Relaxed structures from a DFT study of the ⟨100⟩ edge dislocation in Mo (Im-3m)

They can include metastable forms and reference structures, such as a clean host or a free molecule. Learned potentials proposed many of the starting structures, and made any amorphous part.

A clean dipole's atoms and cell (Mo294), relaxed in PBEsol:
294
Lattice="33.1148 0 0 0.07 30.9896 2.2131 0 0 4.4263" pbc="T T T"
Mo 14.563 0.056 0.031
Mo 1.345 0.153 0.03
Mo 11.232 0.239 0.031
Mo 4.669 0.358 0.03
Mo 7.936 0.392 0.03
Mo 12.898 0.148 2.244
Mo 32.792 0.057 2.244
Mo 3.017 0.258 2.244
Mo 9.578 0.33 2.244
Mo 6.307 0.409 2.244
Mo 24.489 1.824 2.244
Mo 21.248 1.871 2.244
Mo 27.737 1.924 2.244
Mo 17.976 2.013 2.244
Mo 31.025 2.092 2.244
Mo 14.672 2.184 2.244
Mo 1.232 2.274 2.243
Mo 11.327 2.381 2.244
Mo 4.657 2.558 2.244
Mo 7.985 2.593 2.244
Mo 22.885 4.032 2.244
Mo 19.673 4.113 2.244
Mo 26.086 4.055 2.244
Mo 16.443 4.247 2.244
Mo 29.302 4.17 2.244
Mo 32.545 4.322 2.244
Mo 13.188 4.407 2.244
Mo 2.688 4.495 2.244
Mo 9.838 4.636 2.245
Mo 6.489 4.901 2.243
Mo 24.48 6.239 2.244
Mo 21.323 6.264 2.244
Mo 27.635 6.302 2.243
Mo 18.163 6.359 2.244
Mo 30.8 6.423 2.244
Mo 14.995 6.495 2.245
Mo 0.863 6.569 2.244
Mo 4.062 6.707 2.244
Mo 11.818 6.652 2.245
Mo 8.574 6.854 2.245
Mo 19.817 8.519 2.244
Mo 22.92 8.459 2.244
Mo 26.024 8.48 2.244
Mo 16.725 8.637 2.244
Mo 29.123 8.572 2.244
Mo 32.206 8.706 2.243
Mo 13.666 8.789 2.245
Mo 2.128 8.864 2.244
Mo 5.071 9.033 2.244
Mo 10.682 8.967 2.246
Mo 7.833 9.272 2.245
Mo 21.404 10.71 2.244
Mo 24.468 10.689 2.244
Mo 18.351 10.81 2.244
Mo 27.528 10.754 2.244
Mo 30.57 10.88 2.244
Mo 0.469 11.041 2.243
Mo 15.324 10.96 2.244
Mo 12.335 11.147 2.245
Mo 3.442 11.221 2.244
Mo 6.391 11.437 2.244
Mo 9.381 11.376 2.244
Mo 22.947 12.924 2.244
Mo 19.913 12.996 2.244
Mo 25.986 12.952 2.243
Mo 16.898 13.14 2.244
Mo 29.012 13.066 2.243
Mo 32.015 13.227 2.243
Mo 13.903 13.324 2.244
Mo 1.889 13.408 2.243
Mo 10.915 13.515 2.244
Mo 4.88 13.575 2.244
Mo 7.902 13.638 2.244
Mo 21.439 15.185 2.243
Mo 24.471 15.158 2.243
Mo 18.427 15.322 2.244
Mo 27.492 15.254 2.244
Mo 30.493 15.413 2.244
Mo 15.431 15.503 2.244
Mo 0.37 15.593 2.244
Mo 12.436 15.684 2.244
Mo 3.371 15.753 2.244
Mo 6.392 15.848 2.244
Mo 9.424 15.821 2.244
Mo 22.961 17.368 2.243
Mo 25.983 17.431 2.244
Mo 19.947 17.491 2.243
Mo 28.973 17.599 2.244
Mo 16.96 17.682 2.243
Mo 31.963 17.779 2.244
Mo 1.851 17.941 2.244
Mo 13.965 17.866 2.243
Mo 10.95 18.011 2.244
Mo 4.877 18.055 2.244
Mo 7.916 18.082 2.244
Mo 21.482 19.63 2.243
Mo 24.472 19.569 2.243
Mo 27.421 19.785 2.244
Mo 18.528 19.859 2.243
Mo 15.539 20.046 2.243
Mo 30.395 19.965 2.244
Mo 0.293 20.126 2.244
Mo 12.512 20.196 2.243
Mo 3.335 20.252 2.244
Mo 6.395 20.317 2.244
Mo 9.459 20.296 2.243
Mo 23.03 21.735 2.243
Mo 20.181 22.039 2.242
Mo 25.792 21.974 2.243
Mo 28.736 22.143 2.244
Mo 17.197 22.217 2.243
Mo 31.772 22.3 2.244
Mo 1.74 22.434 2.244
Mo 14.138 22.369 2.243
Mo 4.839 22.526 2.244
Mo 7.943 22.547 2.243
Mo 11.046 22.487 2.243
Mo 22.289 24.153 2.242
Mo 26.801 24.3 2.244
Mo 19.045 24.354 2.243
Mo 30 24.437 2.244
Mo 15.868 24.511 2.243
Mo 0.063 24.583 2.244
Mo 12.7 24.647 2.244
Mo 3.228 24.704 2.244
Mo 9.54 24.742 2.243
Mo 6.384 24.768 2.243
Mo 24.373 26.105 2.244
Mo 21.025 26.37 2.243
Mo 28.175 26.512 2.244
Mo 17.675 26.599 2.243
Mo 31.433 26.685 2.244
Mo 1.562 26.836 2.244
Mo 14.42 26.759 2.243
Mo 11.19 26.893 2.244
Mo 4.777 26.951 2.244
Mo 7.978 26.974 2.244
Mo 22.878 28.413 2.243
Mo 26.206 28.448 2.244
Mo 19.536 28.626 2.243
Mo 29.631 28.733 2.244
Mo 16.191 28.822 2.243
Mo 32.953 28.914 2.244
Mo 12.887 28.994 2.244
Mo 3.126 29.082 2.243
Mo 9.615 29.135 2.244
Mo 6.374 29.182 2.244
Mo 24.557 30.597 2.244
Mo 21.285 30.677 2.243
Mo 27.846 30.749 2.244
Mo 17.965 30.858 2.243
Mo 31.186 30.95 2.244
Mo 22.87 1.829 4.457
Mo 19.615 1.937 4.457
Mo 26.107 1.856 4.457
Mo 29.375 2.006 4.457
Mo 16.327 2.096 4.457
Mo 32.676 2.18 4.457
Mo 13 2.277 4.457
Mo 2.909 2.382 4.456
Mo 9.635 2.506 4.458
Mo 6.298 2.642 4.457
Mo 24.483 4.03 4.457
Mo 21.28 4.062 4.457
Mo 27.689 4.104 4.457
Mo 18.059 4.175 4.457
Mo 30.914 4.243 4.457
Mo 14.813 4.324 4.457
Mo 1.045 4.402 4.457
Mo 11.519 4.503 4.458
Mo 4.349 4.608 4.457
Mo 8.084 4.793 4.458
Mo 22.9 6.24 4.457
Mo 19.74 6.306 4.457
Mo 26.055 6.261 4.457
Mo 16.574 6.425 4.457
Mo 29.214 6.358 4.457
Mo 32.379 6.493 4.457
Mo 2.444 6.642 4.457
Mo 13.391 6.572 4.458
Mo 5.707 6.728 4.457
Mo 10.208 6.752 4.458
Mo 21.367 8.48 4.457
Mo 24.471 8.459 4.457
Mo 27.573 8.518 4.457
Mo 18.267 8.572 4.457
Mo 30.666 8.636 4.457
Mo 15.188 8.71 4.458
Mo 0.616 8.783 4.457
Mo 3.605 8.94 4.457
Mo 12.156 8.882 4.459
Mo 9.222 9.094 4.458
Mo 6.46 9.191 4.458
Mo 22.936 10.689 4.457
Mo 26 10.711 4.457
Mo 19.875 10.752 4.457
Mo 29.053 10.811 4.456
Mo 16.834 10.882 4.457
Mo 13.823 11.049 4.458
Mo 32.082 10.956 4.457
Mo 1.959 11.132 4.456
Mo 10.851 11.249 4.457
Mo 4.915 11.336 4.457
Mo 7.888 11.451 4.458
Mo 21.428 12.948 4.457
Mo 24.468 12.926 4.456
Mo 27.501 13.001 4.457
Mo 18.401 13.062 4.457
Mo 30.515 13.143 4.457
Mo 15.398 13.228 4.457
Mo 0.396 13.317 4.456
Mo 12.41 13.421 4.458
Mo 3.383 13.497 4.457
Mo 6.389 13.633 4.457
Mo 9.415 13.591 4.458
Mo 19.931 15.243 4.457
Mo 22.955 15.156 4.456
Mo 25.986 15.192 4.456
Mo 28.994 15.331 4.457
Mo 16.928 15.409 4.457
Mo 31.989 15.503 4.457
Mo 13.935 15.597 4.457
Mo 1.868 15.675 4.457
Mo 4.877 15.814 4.457
Mo 7.908 15.85 4.457
Mo 10.932 15.763 4.457
Mo 21.448 17.415 4.456
Mo 24.473 17.374 4.456
Mo 27.48 17.51 4.457
Mo 18.453 17.586 4.456
Mo 30.467 17.689 4.457
Mo 15.465 17.778 4.457
Mo 0.348 17.864 4.457
Mo 12.461 17.944 4.457
Mo 3.362 18.005 4.457
Mo 6.395 18.081 4.457
Mo 9.434 18.058 4.457
Mo 22.975 19.556 4.456
Mo 25.948 19.67 4.457
Mo 20.012 19.757 4.456
Mo 28.904 19.875 4.457
Mo 17.039 19.957 4.456
Mo 14.029 20.124 4.456
Mo 31.896 20.05 4.457
Mo 1.81 20.195 4.457
Mo 4.863 20.295 4.457
Mo 7.927 20.318 4.456
Mo 10.988 20.254 4.457
Mo 24.403 21.815 4.456
Mo 21.641 21.913 4.455
Mo 18.707 22.124 4.455
Mo 27.258 22.066 4.457
Mo 30.247 22.223 4.457
Mo 15.675 22.296 4.456
Mo 0.197 22.371 4.457
Mo 12.596 22.434 4.456
Mo 3.29 22.488 4.457
Mo 6.392 22.548 4.456
Mo 9.496 22.527 4.456
Mo 20.655 24.255 4.455
Mo 25.155 24.278 4.457
Mo 17.472 24.434 4.456
Mo 28.419 24.364 4.457
Mo 31.598 24.514 4.457
Mo 1.65 24.648 4.457
Mo 14.289 24.581 4.456
Mo 4.808 24.746 4.457
Mo 11.123 24.7 4.456
Mo 7.963 24.766 4.457
Mo 22.778 26.214 4.456
Mo 26.514 26.398 4.457
Mo 19.344 26.503 4.456
Mo 29.818 26.604 4.457
Mo 16.05 26.682 4.456
Mo 12.804 26.831 4.457
Mo 33.064 26.763 4.457
Mo 3.174 26.902 4.457
Mo 9.583 26.944 4.457
Mo 6.38 26.976 4.456
Mo 24.565 28.364 4.457
Mo 21.228 28.5 4.456
Mo 27.955 28.624 4.457
Mo 17.863 28.729 4.457
Mo 31.302 28.826 4.457
Mo 14.536 28.91 4.457
Mo 1.488 29 4.457
Mo 11.248 29.07 4.457
Mo 4.757 29.151 4.457
Mo 7.993 29.177 4.457
Mo 22.927 30.615 4.457
Mo 26.194 30.648 4.457
Mo 19.631 30.767 4.457
Mo 16.3 30.95 4.457
Mo 29.518 30.853 4.457

A clean dipole's atoms and cell (Mo294), relaxed in PBEsol:
294
Lattice="33.1361 0 0 0.0801 30.9728 2.2131 0 0 4.4263" pbc="T T T"
Mo 2.434 0.115 2.214
Mo 15.677 0.063 2.214
Mo 5.753 0.268 2.214
Mo 12.323 0.321 2.215
Mo 9.05 0.394 2.214
Mo 23.997 1.813 2.214
Mo 20.755 1.872 2.214
Mo 27.247 1.894 2.214
Mo 30.522 2.028 2.214
Mo 17.471 2.063 2.214
Mo 0.67 2.172 2.214
Mo 3.99 2.324 2.214
Mo 14.123 2.3 2.215
Mo 7.349 2.523 2.214
Mo 10.694 2.629 2.214
Mo 22.416 4.029 2.214
Mo 25.617 4.036 2.214
Mo 19.206 4.133 2.214
Mo 28.831 4.127 2.214
Mo 15.973 4.303 2.214
Mo 32.057 4.253 2.214
Mo 2.166 4.386 2.214
Mo 5.458 4.538 2.214
Mo 12.686 4.525 2.216
Mo 8.857 4.796 2.215
Mo 24.04 6.227 2.215
Mo 20.885 6.272 2.214
Mo 27.196 6.272 2.214
Mo 17.724 6.394 2.215
Mo 30.36 6.372 2.214
Mo 0.391 6.494 2.214
Mo 3.573 6.622 2.214
Mo 11.289 6.626 2.217
Mo 14.548 6.553 2.215
Mo 6.758 6.777 2.215
Mo 19.416 8.543 2.215
Mo 22.511 8.459 2.215
Mo 25.615 8.457 2.214
Mo 28.721 8.528 2.214
Mo 31.821 8.641 2.214
Mo 16.345 8.686 2.215
Mo 1.761 8.773 2.214
Mo 13.34 8.846 2.216
Mo 4.787 8.925 2.214
Mo 7.712 9.121 2.215
Mo 10.466 9.086 2.216
Mo 21.019 10.728 2.215
Mo 24.078 10.677 2.214
Mo 27.144 10.714 2.214
Mo 30.203 10.817 2.214
Mo 17.98 10.855 2.215
Mo 0.105 10.951 2.213
Mo 14.98 11.032 2.215
Mo 3.114 11.104 2.214
Mo 12.02 11.245 2.215
Mo 6.087 11.283 2.215
Mo 9.059 11.44 2.215
Mo 22.566 12.929 2.214
Mo 25.607 12.92 2.214
Mo 19.541 13.039 2.214
Mo 28.644 13.005 2.213
Mo 31.665 13.139 2.214
Mo 16.54 13.211 2.215
Mo 1.532 13.294 2.214
Mo 13.555 13.409 2.215
Mo 4.525 13.46 2.213
Mo 7.527 13.598 2.214
Mo 10.556 13.59 2.215
Mo 24.085 15.143 2.213
Mo 21.055 15.217 2.214
Mo 27.116 15.193 2.213
Mo 30.128 15.329 2.214
Mo 18.055 15.391 2.214
Mo 33.129 15.487 2.214
Mo 2.994 15.644 2.214
Mo 15.067 15.583 2.214
Mo 6.006 15.781 2.215
Mo 9.037 15.83 2.215
Mo 12.066 15.757 2.214
Mo 22.565 17.383 2.213
Mo 25.594 17.375 2.214
Mo 28.597 17.514 2.214
Mo 19.567 17.565 2.213
Mo 31.59 17.679 2.214
Mo 1.457 17.835 2.214
Mo 16.582 17.762 2.214
Mo 13.581 17.935 2.214
Mo 4.477 17.969 2.215
Mo 10.555 18.044 2.214
Mo 7.515 18.053 2.214
Mo 24.062 19.534 2.213
Mo 21.102 19.729 2.213
Mo 27.034 19.69 2.213
Mo 18.142 19.942 2.213
Mo 30.007 19.869 2.214
Mo 33.017 20.022 2.214
Mo 15.141 20.118 2.214
Mo 2.918 20.157 2.214
Mo 12.103 20.246 2.214
Mo 5.977 20.259 2.214
Mo 9.043 20.297 2.214
Mo 22.655 21.887 2.212
Mo 25.409 21.852 2.213
Mo 28.334 22.048 2.214
Mo 19.781 22.128 2.212
Mo 31.36 22.201 2.214
Mo 1.301 22.332 2.214
Mo 16.777 22.287 2.213
Mo 4.4 22.446 2.214
Mo 13.705 22.431 2.213
Mo 7.507 22.516 2.214
Mo 10.61 22.515 2.213
Mo 26.363 24.196 2.214
Mo 21.833 24.348 2.211
Mo 18.573 24.42 2.213
Mo 29.548 24.351 2.214
Mo 32.73 24.48 2.214
Mo 2.761 24.601 2.214
Mo 15.397 24.58 2.213
Mo 5.925 24.701 2.214
Mo 9.082 24.746 2.213
Mo 12.237 24.701 2.214
Mo 24.264 26.177 2.214
Mo 20.436 26.449 2.213
Mo 27.662 26.435 2.214
Mo 30.955 26.587 2.214
Mo 1.064 26.72 2.214
Mo 17.148 26.671 2.214
Mo 4.29 26.846 2.214
Mo 13.915 26.841 2.214
Mo 7.504 26.938 2.214
Mo 10.705 26.945 2.214
Mo 22.427 28.344 2.214
Mo 25.771 28.45 2.214
Mo 29.13 28.649 2.214
Mo 18.998 28.673 2.214
Mo 32.45 28.802 2.214
Mo 2.599 28.945 2.214
Mo 15.65 28.911 2.214
Mo 5.874 29.079 2.214
Mo 12.366 29.101 2.214
Mo 9.124 29.16 2.214
Mo 24.071 30.579 2.214
Mo 20.797 30.653 2.213
Mo 27.368 30.705 2.214
Mo 17.444 30.911 2.214
Mo 30.687 30.858 2.214
Mo 0.778 0.037 4.427
Mo 4.091 0.192 4.427
Mo 13.983 0.196 4.427
Mo 7.407 0.346 4.427
Mo 10.68 0.395 4.428
Mo 22.375 1.823 4.427
Mo 25.617 1.842 4.427
Mo 19.116 1.96 4.427
Mo 28.881 1.958 4.427
Mo 32.161 2.1 4.427
Mo 2.322 2.247 4.427
Mo 15.802 2.173 4.428
Mo 5.661 2.414 4.427
Mo 12.339 2.514 4.428
Mo 9 2.594 4.428
Mo 24.014 4.017 4.428
Mo 20.811 4.068 4.427
Mo 27.223 4.076 4.427
Mo 17.584 4.214 4.427
Mo 30.44 4.188 4.427
Mo 0.538 4.319 4.427
Mo 14.342 4.405 4.428
Mo 3.791 4.456 4.427
Mo 7.144 4.66 4.427
Mo 10.456 4.898 4.428
Mo 22.46 6.238 4.428
Mo 25.615 6.24 4.427
Mo 19.301 6.326 4.428
Mo 28.774 6.316 4.427
Mo 31.938 6.432 4.427
Mo 16.128 6.475 4.428
Mo 1.97 6.557 4.427
Mo 12.932 6.614 4.43
Mo 5.148 6.69 4.428
Mo 8.416 6.878 4.427
Mo 24.061 8.447 4.428
Mo 20.96 8.493 4.428
Mo 27.167 8.486 4.427
Mo 17.872 8.609 4.428
Mo 30.271 8.582 4.427
Mo 0.226 8.705 4.427
Mo 3.281 8.844 4.427
Mo 14.824 8.768 4.429
Mo 11.86 8.926 4.429
Mo 6.259 9.001 4.428
Mo 9.099 9.301 4.429
Mo 22.546 10.691 4.427
Mo 25.611 10.685 4.427
Mo 19.497 10.785 4.428
Mo 28.675 10.76 4.427
Mo 16.474 10.94 4.428
Mo 31.725 10.88 4.427
Mo 1.613 11.025 4.427
Mo 13.495 11.123 4.428
Mo 4.602 11.191 4.427
Mo 7.556 11.397 4.427
Mo 10.558 11.389 4.428
Mo 24.086 12.911 4.427
Mo 21.05 12.972 4.427
Mo 27.127 12.952 4.427
Mo 18.037 13.118 4.428
Mo 30.156 13.068 4.427
Mo 0.032 13.215 4.427
Mo 15.046 13.31 4.428
Mo 3.028 13.378 4.426
Mo 6.023 13.54 4.428
Mo 12.062 13.507 4.428
Mo 9.044 13.621 4.428
Mo 22.568 15.163 4.427
Mo 25.603 15.153 4.426
Mo 19.554 15.298 4.427
Mo 28.623 15.258 4.427
Mo 31.629 15.407 4.427
Mo 16.561 15.487 4.427
Mo 1.493 15.566 4.427
Mo 4.499 15.715 4.428
Mo 13.568 15.676 4.427
Mo 7.518 15.82 4.428
Mo 10.554 15.811 4.428
Mo 24.078 17.352 4.427
Mo 27.099 17.433 4.427
Mo 21.059 17.466 4.426
Mo 30.093 17.596 4.428
Mo 18.075 17.664 4.427
Mo 33.09 17.758 4.428
Mo 2.965 17.906 4.427
Mo 15.085 17.856 4.427
Mo 5.994 18.021 4.428
Mo 12.071 18.002 4.427
Mo 9.035 18.062 4.428
Mo 22.564 19.584 4.426
Mo 25.566 19.576 4.427
Mo 28.519 19.782 4.427
Mo 19.626 19.85 4.426
Mo 31.508 19.948 4.427
Mo 16.647 20.034 4.427
Mo 1.396 20.093 4.427
Mo 4.446 20.213 4.427
Mo 13.625 20.188 4.427
Mo 7.51 20.289 4.427
Mo 10.575 20.282 4.427
Mo 24.023 21.672 4.425
Mo 21.261 22.047 4.425
Mo 26.862 21.972 4.426
Mo 29.84 22.13 4.427
Mo 18.297 22.205 4.426
Mo 32.895 22.269 4.427
Mo 2.85 22.391 4.427
Mo 15.249 22.365 4.426
Mo 5.954 22.488 4.427
Mo 9.061 22.527 4.427
Mo 12.161 22.481 4.427
Mo 24.705 24.096 4.428
Mo 27.972 24.284 4.427
Mo 20.189 24.359 4.425
Mo 31.15 24.416 4.427
Mo 1.183 24.542 4.427
Mo 16.993 24.499 4.427
Mo 13.82 24.648 4.426
Mo 4.347 24.657 4.427
Mo 7.506 24.733 4.427
Mo 10.661 24.736 4.426
Mo 22.665 26.075 4.426
Mo 25.977 26.313 4.427
Mo 29.329 26.517 4.427
Mo 18.779 26.568 4.426
Mo 32.583 26.654 4.427
Mo 2.681 26.785 4.427
Mo 15.537 26.759 4.427
Mo 5.898 26.897 4.427
Mo 12.31 26.905 4.427
Mo 9.108 26.956 4.427
Mo 24.121 28.379 4.427
Mo 20.781 28.46 4.426
Mo 27.459 28.56 4.428
Mo 30.798 28.727 4.427
Mo 17.319 28.8 4.427
Mo 0.96 28.874 4.427
Mo 4.24 29.015 4.427
Mo 14.005 29.013 4.427
Mo 7.504 29.132 4.427
Mo 10.746 29.15 4.427
Mo 22.441 30.579 4.427
Mo 25.714 30.627 4.427
Mo 19.138 30.778 4.427
Mo 29.029 30.781 4.427
Mo 32.343 30.936 4.427
